Relaxed structures: P63/mmc MoTe2(0001) on I-42d CuBSe2(110)

7 cells of MoTe2(0001) on 2 of CuBSe2(110), with [1-100] along [1-11]; the film is strained by −0.8% and −4.9% in the plane and +2.5% along its normal. The learned potential PET-MAD placed the film on the substrate, for up to three pairs of terminations. DFT then relaxed up to 6 Å on each side of the interface, with the rest of the substrate held and the rest of the film rigid, and the same atoms of each slab alone.

The strained slab of P63/mmc MoTe2(0001) alone (28 Mo and 56 Te atoms), relaxed in r2SCAN+rVV10:
84
Lattice="6.0952 0 0 3.0293 11.7986 0 0 0 38.4" pbc="T T F"
Te 3.879 0.353 6.529
Te 0.83 2.038 6.529
Te 3.873 3.724 6.529
Te 6.918 5.41 6.53
Te 3.868 7.096 6.531
Te 6.914 8.781 6.531
Te 3.864 10.466 6.527
Mo 5.893 0.352 8.357
Mo 2.842 2.039 8.358
Mo 5.887 3.724 8.357
Mo 2.837 5.41 8.358
Mo 5.882 7.096 8.359
Mo 2.832 8.782 8.357
Mo 5.878 10.467 8.358
Te 3.88 0.354 10.192
Te 0.828 2.038 10.19
Te 3.873 3.724 10.191
Te 6.918 5.409 10.191
Te 3.868 7.096 10.192
Te 6.913 8.781 10.193
Te 3.864 10.466 10.193
Te 5.848 0.35 13.718
Te 2.798 2.035 13.718
Te 5.843 3.721 13.718
Te 2.793 5.406 13.718
Te 5.838 7.092 13.718
Te 2.788 8.777 13.718
Te 5.832 10.463 13.718
Mo 3.831 0.349 15.55
Mo 0.78 2.035 15.55
Mo 3.825 3.72 15.55
Mo 6.87 5.406 15.55
Mo 3.82 7.091 15.55
Mo 6.865 8.777 15.55
Mo 3.815 10.462 15.55
Te 5.847 0.349 17.383
Te 2.796 2.035 17.383
Te 5.841 3.72 17.383
Te 2.791 5.406 17.383
Te 5.836 7.091 17.383
Te 2.786 8.777 17.383
Te 5.831 10.462 17.383
Te 3.835 0.354 21.012
Te 0.785 2.039 21.012
Te 3.83 3.725 21.012
Te 6.875 5.41 21.012
Te 3.825 7.096 21.012
Te 6.869 8.781 21.012
Te 3.819 10.467 21.012
Mo 5.851 0.353 22.844
Mo 2.801 2.039 22.844
Mo 5.846 3.724 22.844
Mo 2.796 5.41 22.844
Mo 5.841 7.095 22.844
Mo 2.791 8.781 22.844
Mo 5.836 10.466 22.844
Te 3.835 0.352 24.677
Te 0.785 2.038 24.677
Te 3.83 3.723 24.677
Te 6.875 5.409 24.677
Te 3.825 7.094 24.677
Te 6.87 8.78 24.677
Te 3.82 10.466 24.677
Te 5.825 0.345 28.212
Te 2.775 2.031 28.212
Te 5.82 3.716 28.212
Te 2.77 5.402 28.212
Te 5.815 7.087 28.212
Te 2.765 8.773 28.212
Te 5.81 10.458 28.212
Mo 3.809 0.346 30.046
Mo 0.759 2.031 30.046
Mo 3.804 3.717 30.046
Mo 6.849 5.402 30.046
Mo 3.799 7.088 30.046
Mo 6.844 8.773 30.046
Mo 3.793 10.459 30.046
Te 5.827 0.345 31.873
Te 2.777 2.031 31.873
Te 5.822 3.716 31.873
Te 2.772 5.402 31.873
Te 5.817 7.088 31.873
Te 2.766 8.773 31.873
Te 5.811 10.459 31.873
